Relaxed structures from a DFT study of B on O's site in HfZrO4 (P-1)

They can include metastable forms and reference structures, such as a clean host or a free molecule. Learned potentials proposed many of the starting structures, and made any amorphous part.

A periodic cell (BHf12O47Zr12, charge -3), relaxed in r2SCAN:
72
Lattice="-6.0065 5.1987 -5.2178 -6.0416 -5.2094 -5.2139 -3.3502 0.0228 10.493" pbc="T T T"
O -8.459 -0.778 -6.979
Zr -10.253 0.187 -6.88
Hf -7.341 -2.375 -6.347
Hf -7.352 2.822 -6.287
O -9.09 1.783 -6.038
O -10.949 -1.283 -5.287
O -6.416 -3.838 -5.156
O -6.241 1.296 -5.089
O -11.415 1.315 -5.038
O -8.112 -1.722 -4.405
O -8.071 3.477 -4.386
Hf -9.801 -2.8 -4.133
Hf -9.782 2.392 -4.137
Zr -12.036 -0.205 -3.68
Zr -6.898 -0.211 -3.682
Zr -6.729 5.04 -3.678
O -8.644 0.878 -3.404
O -10.431 -1.352 -2.71
O -5.332 -1.359 -2.685
O -5.391 3.684 -2.607
O -5.837 1.297 -2.453
O -10.955 1.363 -2.451
O -5.99 -3.778 -2.408
O -2.493 -0.84 -1.77
O -7.643 -0.864 -1.749
O -12.671 -0.836 -1.674
O -7.601 4.345 -1.734
Zr -9.384 0.22 -1.472
Zr -4.242 0.214 -1.513
Zr -14.364 0.262 -1.284
Hf -6.47 -2.373 -1.015
Hf -6.456 2.795 -1.023
O -3.093 1.818 -0.874
O -8.185 1.74 -0.766
O -8.197 -3.438 -0.738
O -9.997 -1.276 -0.098
O -4.889 -1.25 -0.07
O -10.502 1.319 0.12
O -5.361 1.276 0.15
O -7.208 -1.739 0.914
O -7.21 3.452 0.887
O -12.103 -2.094 0.953
Hf -8.954 2.394 1.141
Hf -8.948 -2.828 1.181
B -13.366 0.369 1.357
Zr -11.299 -0.189 1.512
Zr -6.02 -0.199 1.572
O -7.764 0.875 1.812
O -2.596 0.893 1.793
O -7.769 -4.355 1.863
O -4.433 -1.358 2.531
O -9.494 -1.385 2.588
O -9.552 3.852 2.565
O -4.901 1.374 2.743
O -10.1 -3.854 2.758
O -10.066 1.378 2.769
O -6.662 -0.715 3.534
Zr -8.504 0.247 3.744
Zr -3.288 0.23 3.71
O -7.444 -3.142 4.249
Hf -5.579 -2.353 4.174
Hf -5.514 2.781 4.187
O -7.318 1.832 4.403
O -3.977 -1.271 5.149
O -9.175 -1.188 5.167
O -9.129 3.9 5.17
O -4.422 1.226 5.342
O -6.281 -1.783 6.106
Hf -8.081 -2.798 6.315
Hf -7.96 2.446 6.359
Zr -5.106 -0.21 6.797
O -6.928 0.788 7.016

A periodic cell (BHf12O47Zr12, charge -1), relaxed in r2SCAN:
72
Lattice="-6.0065 5.1987 -5.2178 -6.0416 -5.2094 -5.2139 -3.3502 0.0228 10.493" pbc="T T T"
O -8.453 -0.788 -6.993
Zr -10.252 0.155 -6.738
Hf -7.333 -2.387 -6.318
Hf -7.375 2.839 -6.301
O -9.105 1.764 -6.078
O -10.918 -1.282 -5.288
O -6.395 -3.874 -5.149
O -6.266 1.241 -5.098
O -11.394 1.295 -5.049
O -8.116 -1.735 -4.414
O -8.084 3.46 -4.395
Hf -9.797 -2.823 -4.125
Hf -4.771 2.345 -4.104
Hf -9.781 2.392 -4.118
Zr -6.884 -0.29 -3.677
Zr -12.029 -0.197 -3.665
Zr -6.75 5.009 -3.683
O -8.64 0.863 -3.401
O -10.435 -1.357 -2.683
O -5.316 -1.395 -2.687
O -5.371 3.7 -2.613
O -5.846 1.284 -2.47
O -5.862 -3.841 -2.42
O -10.945 1.357 -2.436
O -7.652 -0.902 -1.752
O -2.504 -0.843 -1.796
O -12.723 -0.856 -1.732
O -7.605 4.343 -1.742
Zr -9.353 0.229 -1.487
Zr -4.242 0.209 -1.506
Zr -14.424 0.243 -1.355
Hf -6.435 -2.387 -1.039
Hf -6.451 2.798 -1.037
O -8.158 1.74 -0.765
O -3.074 1.788 -0.842
O -8.2 -3.433 -0.742
O -4.887 -1.262 -0.072
O -10.119 -1.256 -0.025
O -5.357 1.274 0.146
O -10.433 1.352 0.142
O -7.209 -1.722 0.891
O -7.173 3.461 0.861
O -12.679 -1.348 0.964
B -13.284 0.068 1.146
Hf -8.899 2.446 1.139
Hf -8.92 -2.832 1.179
Zr -6.018 -0.201 1.564
Zr -11.045 -0.078 1.589
O -7.775 -4.365 1.823
O -2.586 0.891 1.81
O -7.756 0.901 1.861
O -4.435 -1.357 2.526
O -9.496 -1.356 2.584
O -9.553 3.871 2.555
O -10.092 -3.837 2.759
O -10.048 1.395 2.785
O -4.91 1.399 2.752
O -6.643 -0.716 3.551
Zr -3.289 0.247 3.718
Zr -8.443 0.234 3.799
Hf -5.527 2.825 4.142
O -7.43 -3.175 4.211
Hf -5.572 -2.355 4.173
O -7.26 1.817 4.518
O -9.114 -1.257 5.192
O -3.977 -1.214 5.153
O -9.175 3.871 5.152
O -4.504 1.345 5.385
O -6.261 -1.844 6.128
Hf -7.988 -3.004 6.278
Zr -5.12 -0.199 6.783
O -6.862 0.919 7.043

A periodic cell (BHf12O47Zr12, charge +1), relaxed in r2SCAN:
72
Lattice="-6.0065 5.1987 -5.2178 -6.0416 -5.2094 -5.2139 -3.3502 0.0228 10.493" pbc="T T T"
O -11.022 -1.102 -8.185
O -8.467 -0.809 -6.975
Zr -10.214 0.21 -6.603
Hf -7.357 -2.399 -6.32
Hf -7.398 2.847 -6.329
O -9.082 1.768 -6.023
O -10.964 -1.298 -5.327
O -6.429 -3.849 -5.151
O -6.251 1.224 -5.104
O -11.378 1.301 -5.031
O -8.146 -1.698 -4.416
O -8.092 3.488 -4.41
Hf -9.817 -2.824 -4.12
Hf -9.793 2.423 -4.084
Zr -6.934 -0.258 -3.689
Zr -12.065 -0.192 -3.647
O -8.641 0.899 -3.368
O -10.457 -1.347 -2.694
O -5.352 -1.325 -2.712
O -5.709 -3.824 -2.467
O -5.807 1.512 -2.487
O -10.949 1.363 -2.42
O -12.766 -0.884 -1.755
O -7.653 -0.881 -1.754
O -2.527 -0.823 -1.791
O -7.469 4.329 -1.817
Zr -9.384 0.211 -1.475
Zr -4.249 0.248 -1.513
Zr -14.479 0.215 -1.367
Hf -6.43 -2.368 -1.05
Hf -6.531 2.771 -0.953
O -3.083 1.786 -0.816
O -8.144 -3.487 -0.746
O -8.205 1.726 -0.716
O -4.891 -1.259 -0.085
O -10.095 -1.295 -0.03
O -10.508 1.289 0.19
O -5.38 1.27 0.157
O -12.601 -1.328 0.822
O -7.219 -1.717 0.852
O -7.23 3.473 0.882
Hf -8.918 -2.842 1.143
Hf -8.949 2.419 1.175
B -13.514 -0.228 1.359
Zr -0.818 -0.168 1.457
Zr -11.025 -0.164 1.639
Zr -6.029 -0.217 1.569
O -2.58 0.912 1.824
O -7.766 -4.321 1.876
O -7.757 0.9 1.884
O -4.421 -1.337 2.537
O -9.586 3.872 2.542
O -9.527 -1.35 2.568
O -10.085 -3.837 2.758
O -10.068 1.375 2.792
O -4.889 1.38 2.761
O -6.699 -0.818 3.528
Zr -3.277 0.229 3.718
Zr -8.441 0.219 3.795
Hf -5.522 2.829 4.122
Hf -5.564 -2.376 4.202
O -7.325 -3.365 4.415
O -7.232 1.771 4.512
O -3.981 -1.251 5.146
O -9.202 3.846 5.101
O -9.118 -1.295 5.184
O -4.473 1.313 5.362
O -6.281 -1.846 6.169
Hf -8.066 -2.898 6.315
Hf -8.093 2.346 6.308
Zr -5.132 -0.195 6.776
O -6.857 0.939 7.047

A periodic cell (BHf12O47Zr12, charge +3), relaxed in r2SCAN:
72
Lattice="-6.0065 5.1987 -5.2178 -6.0416 -5.2094 -5.2139 -3.3502 0.0228 10.493" pbc="T T T"
O -8.52 -0.837 -7.04
Zr -10.282 0.126 -6.752
O -9.118 1.942 -6.709
Hf -7.404 -2.407 -6.304
Hf -7.264 2.923 -6.274
O -10.951 -1.287 -5.316
O -6.294 1.271 -5.191
O -6.329 -3.94 -5.123
O -11.24 1.294 -5.126
O -8.113 -1.758 -4.414
O -8.126 3.388 -4.44
Hf -9.848 -2.809 -4.123
Hf -4.863 -2.792 -4.109
Hf -9.886 2.471 -4.029
Zr -12.049 -0.229 -3.682
Zr -6.958 -0.198 -3.692
O -8.699 0.872 -3.499
O -10.476 -1.359 -2.715
O -5.359 -1.353 -2.681
O -5.304 3.864 -2.711
O -5.779 -3.886 -2.553
O -10.971 1.378 -2.477
O -5.823 1.366 -2.521
O -7.642 -0.881 -1.78
O -7.666 4.292 -1.805
O -12.741 -0.852 -1.741
O -2.372 -0.664 -1.648
Zr -9.367 0.182 -1.522
Zr -4.236 0.211 -1.499
Zr -14.463 0.236 -1.449
Hf -6.443 -2.381 -1.055
Hf -6.465 2.803 -1.082
O -3.123 1.825 -0.856
O -8.122 -3.515 -0.753
O -8.193 1.742 -0.796
O -10 -1.335 -0.107
O -4.877 -1.262 -0.065
O -10.487 1.202 0.078
O -5.406 1.268 0.143
O -7.192 -1.719 0.841
O -7.237 3.487 0.814
O -12.375 -1.741 0.874
Hf -8.904 -2.821 1.11
Hf -8.938 2.419 1.062
Zr -11.084 -0.33 1.504
Zr -0.942 -0.237 1.525
Zr -6.056 -0.172 1.565
O -2.658 0.866 1.806
O -7.715 -4.271 1.891
O -7.891 0.86 1.894
B -11.995 1.833 2.374
O -9.556 -1.337 2.564
O -4.497 -1.345 2.562
O -10.472 1.519 2.575
O -9.479 3.859 2.593
O -10.063 -3.83 2.749
O -4.957 1.352 2.761
O -6.738 -0.884 3.647
Zr -3.359 0.233 3.744
Zr -8.42 0.175 3.801
Hf -5.555 -2.5 4.191
Hf -5.571 2.806 4.158
O -7.304 1.771 4.457
O -7.278 -3.466 4.625
O -9.13 -1.291 5.212
O -4.141 -1.3 5.204
O -9.091 3.965 5.218
O -4.442 1.274 5.376
Hf -8.044 2.382 6.353
O -6.184 -2.199 6.681
Zr -5.088 -0.149 6.875
O -6.906 0.759 6.98

A periodic cell (BHf12O47Zr12, charge -2, atomic moments summing to 0.7 μB), relaxed in r2SCAN:
72
Lattice="-6.0065 5.1987 -5.2178 -6.0416 -5.2094 -5.2139 -3.3502 0.0228 10.493" pbc="T T T"
O -8.478 -0.772 -6.988
Zr -10.258 0.209 -6.765
Hf -7.363 -2.383 -6.348
Hf -7.336 2.83 -6.292
O -9.09 1.788 -6.064
O -10.938 -1.276 -5.301
O -6.436 -3.837 -5.155
O -6.259 1.27 -5.105
O -11.388 1.301 -5.047
O -8.125 -1.721 -4.413
O -8.062 3.474 -4.392
Hf -9.806 -2.813 -4.122
Hf -9.779 2.41 -4.126
Zr -12.037 -0.209 -3.666
Zr -6.916 -0.224 -3.684
Zr -6.725 5.043 -3.686
O -8.652 0.879 -3.41
O -10.439 -1.355 -2.702
O -5.343 -1.356 -2.688
O -5.322 3.724 -2.65
O -5.835 1.312 -2.468
O -5.951 -3.785 -2.4
O -10.957 1.368 -2.445
O -7.65 -0.869 -1.751
O -2.489 -0.843 -1.768
O -7.579 4.348 -1.751
O -12.687 -0.844 -1.684
Zr -9.383 0.226 -1.476
Zr -4.239 0.208 -1.511
Zr -14.376 0.262 -1.294
Hf -6.474 -2.368 -1.016
Hf -6.447 2.804 -1.046
O -3.101 1.811 -0.871
O -8.177 1.748 -0.777
O -8.194 -3.445 -0.733
O -10.013 -1.268 -0.076
O -4.889 -1.255 -0.072
O -10.489 1.316 0.13
O -5.363 1.278 0.147
O -7.203 -1.743 0.912
O -7.191 3.451 0.872
O -12.205 -1.991 0.956
Hf -8.932 2.406 1.135
Hf -8.938 -2.839 1.184
B -13.349 0.378 1.313
Zr -11.213 -0.184 1.519
Zr -6.018 -0.197 1.573
O -7.768 0.871 1.817
O -2.591 0.895 1.8
O -7.766 -4.361 1.86
O -4.427 -1.354 2.531
O -9.512 -1.385 2.585
O -9.541 3.848 2.568
O -10.098 -3.859 2.761
O -10.074 1.372 2.758
O -4.901 1.374 2.752
O -6.664 -0.723 3.535
Zr -8.497 0.234 3.744
Zr -3.29 0.232 3.713
O -7.452 -3.144 4.247
Hf -5.588 -2.354 4.178
Hf -5.532 2.79 4.201
O -7.316 1.804 4.418
O -3.979 -1.262 5.152
O -9.169 -1.214 5.176
O -9.116 3.894 5.175
O -4.441 1.252 5.359
O -6.282 -1.813 6.123
Hf -8.109 -2.788 6.306
Hf -8.002 2.38 6.363
Zr -5.101 -0.217 6.799
O -6.918 0.778 7.015

A periodic cell (BHf12O47Zr12, atomic moments summing to 0.6 μB), relaxed in r2SCAN:
72
Lattice="-6.0065 5.1987 -5.2178 -6.0416 -5.2094 -5.2139 -3.3502 0.0228 10.493" pbc="T T T"
O -8.463 -0.814 -7.004
Zr -10.236 0.153 -6.697
Hf -7.343 -2.399 -6.314
Hf -7.385 2.836 -6.309
O -9.095 1.745 -6.059
O -10.917 -1.28 -5.288
O -6.411 -3.871 -5.141
O -6.258 1.24 -5.094
O -11.392 1.291 -5.056
O -8.125 -1.724 -4.419
O -8.095 3.465 -4.398
Hf -9.806 -2.822 -4.121
Hf -4.776 2.343 -4.11
Hf -9.795 2.397 -4.108
Zr -6.904 -0.276 -3.679
Zr -12.04 -0.196 -3.655
O -8.643 0.87 -3.395
O -10.442 -1.351 -2.679
O -5.329 -1.393 -2.708
O -5.343 3.742 -2.643
O -5.773 -3.856 -2.465
O -5.845 1.307 -2.475
O -10.941 1.365 -2.434
O -7.65 -0.901 -1.756
O -2.512 -0.846 -1.797
O -7.599 4.343 -1.762
O -12.741 -0.863 -1.736
Zr -9.352 0.232 -1.483
Zr -4.242 0.222 -1.506
Zr -14.457 0.231 -1.36
Hf -6.433 -2.393 -1.052
Hf -6.453 2.809 -1.044
O -8.165 1.746 -0.763
O -3.078 1.783 -0.831
O -8.178 -3.454 -0.749
O -4.891 -1.267 -0.087
O -10.109 -1.27 -0.019
O -5.362 1.276 0.143
O -10.455 1.33 0.161
O -7.21 -1.721 0.867
O -12.671 -1.287 0.916
O -7.179 3.472 0.85
Hf -8.896 2.449 1.138
Hf -8.912 -2.839 1.16
B -13.279 0.04 1.151
Zr -0.787 -0.197 1.519
Zr -6.021 -0.205 1.556
Zr -10.985 -0.116 1.622
O -7.771 -4.347 1.846
O -2.584 0.898 1.814
O -7.756 0.903 1.868
O -4.433 -1.345 2.522
O -9.495 -1.358 2.586
O -9.559 3.872 2.553
O -10.084 -3.839 2.764
O -10.043 1.386 2.794
O -4.911 1.397 2.751
O -6.662 -0.752 3.537
Zr -3.3 0.242 3.718
Zr -8.422 0.243 3.806
Hf -5.521 2.829 4.13
Hf -5.562 -2.357 4.181
O -7.376 -3.254 4.3
O -7.245 1.814 4.531
O -9.192 3.866 5.149
O -9.11 -1.272 5.189
O -3.981 -1.226 5.154
O -4.492 1.337 5.378
O -6.278 -1.822 6.135
Hf -8.038 -2.911 6.289
Zr -5.123 -0.194 6.784
O -6.851 0.947 7.056

A periodic cell (BHf12O47Zr12, charge +2, atomic moments summing to 0.6 μB), relaxed in r2SCAN:
72
Lattice="-6.0065 5.1987 -5.2178 -6.0416 -5.2094 -5.2139 -3.3502 0.0228 10.493" pbc="T T T"
O -11.033 -1.108 -8.197
O -8.473 -0.807 -6.989
Zr -10.232 0.223 -6.588
Hf -7.365 -2.401 -6.31
Hf -7.382 2.852 -6.327
O -9.079 1.771 -6.037
O -10.954 -1.291 -5.327
O -6.36 -3.884 -5.13
O -6.261 1.233 -5.116
O -11.383 1.3 -5.034
O -8.133 -1.717 -4.413
O -8.095 3.48 -4.41
Hf -9.829 -2.815 -4.118
Hf -9.815 2.426 -4.084
Zr -6.957 -0.237 -3.684
Zr -12.059 -0.197 -3.645
O -8.657 0.901 -3.381
O -10.457 -1.347 -2.691
O -5.353 -1.3 -2.717
O -5.682 -3.8 -2.478
O -5.817 1.508 -2.491
O -10.958 1.366 -2.428
O -7.656 -0.873 -1.757
O -2.519 -0.82 -1.78
O -7.469 4.338 -1.812
O -12.766 -0.879 -1.745
Zr -9.388 0.216 -1.479
Zr -4.248 0.249 -1.512
Zr -14.488 0.231 -1.425
Hf -6.439 -2.363 -1.057
Hf -6.535 2.764 -0.951
O -8.149 -3.483 -0.758
O -3.07 1.78 -0.808
O -8.21 1.733 -0.721
O -4.892 -1.258 -0.089
O -10.09 -1.295 -0.028
O -10.504 1.285 0.185
O -5.377 1.276 0.155
O -7.218 -1.72 0.846
O -12.578 -1.375 0.849
O -7.224 3.47 0.884
Hf -8.914 -2.836 1.131
Hf -8.945 2.424 1.171
B -13.444 -0.342 1.412
Zr -0.898 -0.178 1.468
Zr -10.976 -0.164 1.635
Zr -6.027 -0.218 1.565
O -2.598 0.902 1.816
O -7.768 -4.326 1.86
O -7.761 0.894 1.874
O -4.42 -1.335 2.538
O -9.579 3.874 2.546
O -9.517 -1.349 2.57
O -10.085 -3.83 2.759
O -10.07 1.376 2.783
O -4.895 1.38 2.759
O -6.706 -0.832 3.527
Zr -3.301 0.228 3.732
Zr -8.432 0.226 3.782
Hf -5.523 2.823 4.115
Hf -5.567 -2.387 4.198
O -7.321 -3.392 4.447
O -7.237 1.771 4.508
O -9.176 3.897 5.116
O -9.117 -1.294 5.19
O -3.992 -1.252 5.15
O -4.472 1.311 5.36
O -6.283 -1.847 6.179
Hf -8.087 -2.791 6.324
Hf -8.106 2.326 6.311
Zr -5.132 -0.191 6.784
O -6.863 0.928 7.042

A periodic cell (BHf12O47Zr12, charge +5), relaxed in r2SCAN:
72
Lattice="-6.0065 5.1987 -5.2178 -6.0416 -5.2094 -5.2139 -3.3502 0.0228 10.493" pbc="T T T"
O -8.601 -1.087 -7.262
Zr -10.283 0.079 -6.746
Hf -7.367 -2.455 -6.276
Hf -7.421 2.792 -6.304
O -9.055 1.61 -6.111
O -10.95 -1.305 -5.338
O -6.246 -3.952 -5.135
O -11.37 1.238 -5.141
O -6.281 1.206 -5.11
O -8.201 -1.684 -4.498
O -8.12 3.439 -4.435
Hf -9.822 2.386 -4.151
Hf -9.844 -2.85 -4.129
Hf -4.909 2.287 -4.087
Zr -6.979 -0.286 -3.676
Zr -11.988 -0.113 -3.741
O -8.676 0.866 -3.368
O -5.385 -1.377 -2.697
O -5.332 3.777 -2.72
O -10.611 -1.335 -2.647
O -5.683 -3.904 -2.527
O -5.912 1.307 -2.469
O -10.975 1.397 -2.536
O -7.745 -0.985 -1.786
O -2.545 -0.906 -1.827
O -7.604 4.281 -1.76
Zr -9.397 0.186 -1.537
Zr -4.254 0.202 -1.497
Zr -14.666 0.147 -1.446
Hf -6.465 -2.423 -1.061
Hf -6.493 2.753 -1.039
O -12.604 -0.606 -0.874
O -8.14 -3.549 -0.679
O -8.303 1.719 -0.676
O -3.03 1.66 -0.743
O -4.911 -1.311 -0.108
B -12.404 0.614 -0.115
O -10.906 1.074 -0.015
O -10.139 -1.394 0.121
O -5.384 1.262 0.13
O -7.199 -1.778 0.869
O -7.128 3.435 0.981
Hf -8.882 -2.881 1.17
Hf -8.807 2.475 1.183
O -12.843 0.575 1.33
Zr -6.024 -0.228 1.525
Zr -0.91 -0.238 1.531
Zr -10.859 -0.2 1.758
O -7.753 0.868 1.905
O -2.549 0.941 1.871
O -7.75 -4.446 1.955
O -4.407 -1.334 2.502
O -9.56 3.862 2.589
O -9.432 -1.382 2.681
O -10.03 1.359 2.748
O -4.888 1.353 2.732
O -10.101 -3.855 2.76
O -6.674 -0.805 3.53
Zr -3.291 0.202 3.732
Zr -8.371 0.231 3.829
Hf -5.476 -2.281 4.108
Hf -5.446 2.702 4.15
O -7.192 -3.525 4.465
O -7.24 1.919 4.575
O -9.121 -1.321 5.219
O -3.977 -1.327 5.179
O -9.174 3.888 5.188
O -4.487 1.261 5.344
O -6.329 -1.767 6.08
Hf -8.082 -2.735 6.375
Zr -5.193 -0.215 6.777
O -6.878 0.987 7.073

A periodic cell (BHf12O47Zr12, charge +4, atomic moments summing to 0.5 μB), relaxed in r2SCAN:
72
Lattice="-6.0065 5.1987 -5.2178 -6.0416 -5.2094 -5.2139 -3.3502 0.0228 10.493" pbc="T T T"
O -8.569 -0.992 -7.129
Zr -10.286 0.089 -6.723
Hf -7.382 -2.447 -6.263
Hf -7.401 2.764 -6.3
O -9.075 1.645 -6.096
O -10.953 -1.305 -5.317
O -6.256 -3.951 -5.126
O -11.376 1.233 -5.127
O -6.25 1.229 -5.109
O -8.179 -1.71 -4.442
O -8.11 3.434 -4.423
Hf -9.85 -2.85 -4.1
Hf -4.785 2.328 -4.106
Hf -9.818 2.388 -4.146
Zr -6.955 -0.258 -3.68
Zr -11.998 -0.127 -3.724
O -8.67 0.859 -3.386
O -5.37 -1.371 -2.699
O -5.31 3.792 -2.712
O -10.615 -1.336 -2.635
O -5.686 -3.891 -2.52
O -5.875 1.325 -2.467
O -10.972 1.4 -2.539
O -7.708 -0.952 -1.775
O -2.524 -0.911 -1.81
O -7.601 4.281 -1.755
Zr -9.395 0.176 -1.534
Zr -4.243 0.2 -1.494
Zr -14.682 0.149 -1.449
Hf -6.459 -2.415 -1.06
Hf -6.485 2.751 -1.041
O -12.61 -0.565 -0.938
O -8.131 -3.543 -0.695
O -8.307 1.727 -0.692
O -3.046 1.682 -0.745
O -4.903 -1.306 -0.105
B -12.426 0.633 -0.14
O -10.923 1.071 -0.025
O -10.016 -1.348 0.051
O -5.386 1.263 0.144
O -7.177 -1.8 0.879
O -7.146 3.423 0.984
Hf -8.879 -2.885 1.166
Hf -8.829 2.443 1.18
O -12.874 0.595 1.301
Zr -0.9 -0.251 1.538
Zr -6.027 -0.224 1.535
Zr -10.93 -0.31 1.689
O -7.764 -4.452 1.942
O -7.776 0.837 1.867
O -2.559 0.923 1.866
O -4.407 -1.33 2.508
O -9.552 3.842 2.592
O -9.465 -1.417 2.653
O -10.073 1.324 2.726
O -10.111 -3.868 2.774
O -4.896 1.358 2.765
O -6.699 -0.814 3.52
Zr -3.299 0.213 3.735
Zr -8.42 0.23 3.802
Hf -5.485 -2.274 4.101
Hf -5.481 2.731 4.234
O -7.212 -3.503 4.445
O -7.28 1.884 4.483
O -9.128 -1.316 5.211
O -3.984 -1.329 5.178
O -9.163 3.897 5.189
O -4.466 1.258 5.366
O -6.329 -1.776 6.077
Hf -8.088 -2.736 6.375
Zr -5.185 -0.231 6.784
O -6.88 0.915 7.06

A periodic cell (BHf12O47Zr12, charge -3), relaxed in r2SCAN:
72
Lattice="-6.0065 5.1987 -5.2178 -6.0416 -5.2094 -5.2139 -3.3502 0.0228 10.493" pbc="T T T"
O -8.535 -0.864 -7.043
Zr -10.261 0.26 -6.733
Hf -7.405 -2.386 -6.312
Hf -7.326 2.811 -6.273
O -9.017 1.72 -5.971
O -10.937 -1.258 -5.324
O -6.309 -3.948 -5.128
O -11.356 1.284 -5.076
O -6.208 1.275 -5.117
O -8.146 -1.733 -4.43
O -8.064 3.436 -4.373
Hf -9.806 -2.82 -4.148
Hf -9.8 2.385 -4.082
Zr -12.045 -0.212 -3.684
Zr -6.828 -0.291 -3.622
O -8.67 0.907 -3.344
O -10.501 -1.362 -2.718
B -5.276 -1.372 -2.671
O -5.282 3.852 -2.723
O -5.913 -4 -2.452
O -11.009 1.359 -2.464
O -5.846 1.438 -2.497
O -12.785 -0.873 -1.764
O -7.631 4.3 -1.771
O -7.791 -0.955 -1.739
O -2.408 -0.831 -1.741
Zr -4.297 0.125 -1.516
Zr -14.512 0.244 -1.478
Zr -9.358 0.23 -1.507
Hf -6.412 -2.354 -1.083
Hf -6.432 2.817 -1.07
O -8.218 -3.468 -0.782
O -8.165 1.743 -0.754
O -3.07 1.812 -0.806
O -10.068 -1.277 -0.089
O -4.87 -1.265 0.073
O -10.495 1.296 0.153
O -5.404 1.293 0.152
O -12.374 -1.698 0.825
O -7.202 3.476 0.845
O -7.241 -1.702 0.858
Hf -8.939 -2.797 1.094
Hf -8.918 2.401 1.123
Zr -11.176 -0.203 1.546
Zr -0.869 -0.216 1.528
Zr -6.013 -0.212 1.566
O -7.784 -4.33 1.796
O -7.759 0.898 1.84
O -2.639 0.852 1.795
O -12.886 0.899 1.856
O -9.59 -1.318 2.483
O -9.519 3.86 2.541
O -4.429 -1.366 2.587
O -10.051 -3.809 2.759
O -10.071 1.384 2.77
O -4.925 1.356 2.768
O -6.744 -0.848 3.48
Zr -3.33 0.236 3.745
Zr -8.5 0.232 3.754
Hf -5.576 -2.369 4.179
Hf -5.569 2.83 4.159
O -7.296 -3.448 4.383
O -7.268 1.743 4.456
O -9.165 -1.285 5.047
O -3.973 -1.257 5.157
O -9.096 3.948 5.165
O -4.491 1.29 5.372
O -6.282 -1.74 6.049
Hf -8.087 -2.789 6.348
Hf -8.029 2.387 6.378
Zr -5.153 -0.207 6.802
O -6.769 0.988 7.088

A periodic cell (BHf12O47Zr12, charge -1), relaxed in r2SCAN:
72
Lattice="-6.0065 5.1987 -5.2178 -6.0416 -5.2094 -5.2139 -3.3502 0.0228 10.493" pbc="T T T"
O -8.517 -0.888 -7.061
Zr -10.211 0.195 -6.71
Hf -7.389 -2.412 -6.327
Hf -7.344 2.841 -6.31
O -9.008 1.699 -5.952
O -10.947 -1.299 -5.318
O -6.192 1.346 -5.2
O -6.308 -3.894 -5.069
O -11.31 1.231 -4.998
O -8.207 -1.687 -4.497
O -8.049 3.434 -4.374
Hf -9.816 -2.847 -4.164
Hf -9.775 2.407 -4.062
Hf -4.821 -2.726 -4.047
Zr -6.948 -0.149 -3.919
Zr -12.035 -0.264 -3.641
O -8.693 0.852 -3.343
O -10.43 -1.38 -2.696
O -5.267 3.861 -2.73
B -5.819 -1.32 -2.583
O -5.848 1.474 -2.55
O -5.851 -4.039 -2.377
O -10.94 1.333 -2.389
O -12.763 -0.882 -1.75
O -2.556 -0.889 -1.786
O -7.103 -0.804 -1.814
O -7.645 4.304 -1.771
Zr -9.321 0.242 -1.486
Zr -4.364 0.175 -1.52
Zr -14.483 0.256 -1.452
Hf -6.435 2.826 -1.092
Hf -6.416 -2.599 -0.918
O -8.254 -3.443 -0.8
O -8.164 1.735 -0.771
O -3.058 1.748 -0.826
O -9.989 -1.27 -0.113
O -4.857 -1.31 0.031
O -10.48 1.29 0.146
O -5.393 1.268 0.112
O -12.332 -1.705 0.824
O -7.212 3.475 0.845
O -7.252 -1.743 0.865
Hf -8.969 -2.808 1.134
Hf -8.93 2.413 1.126
Zr -11.183 -0.176 1.541
Zr -6.018 -0.238 1.537
Zr -0.862 -0.207 1.538
O -7.752 -4.316 1.823
O -7.753 0.886 1.802
O -2.624 0.865 1.807
O -12.889 0.949 1.883
O -9.598 -1.335 2.485
O -9.569 3.872 2.547
O -4.435 -1.37 2.578
O -4.936 1.339 2.743
O -10.063 1.392 2.746
O -10.066 -3.841 2.779
O -6.746 -0.87 3.448
Zr -3.365 0.208 3.727
Zr -8.46 0.255 3.704
Hf -5.614 -2.385 4.21
Hf -5.529 2.815 4.158
O -7.236 1.744 4.443
O -7.323 -3.447 4.472
O -9.148 -1.245 5.044
O -4.029 -1.272 5.167
O -9.113 3.985 5.153
O -4.492 1.287 5.377
O -6.388 -1.689 6.076
Hf -8.011 2.421 6.354
Zr -5.178 -0.206 6.802
O -6.853 0.937 7.082
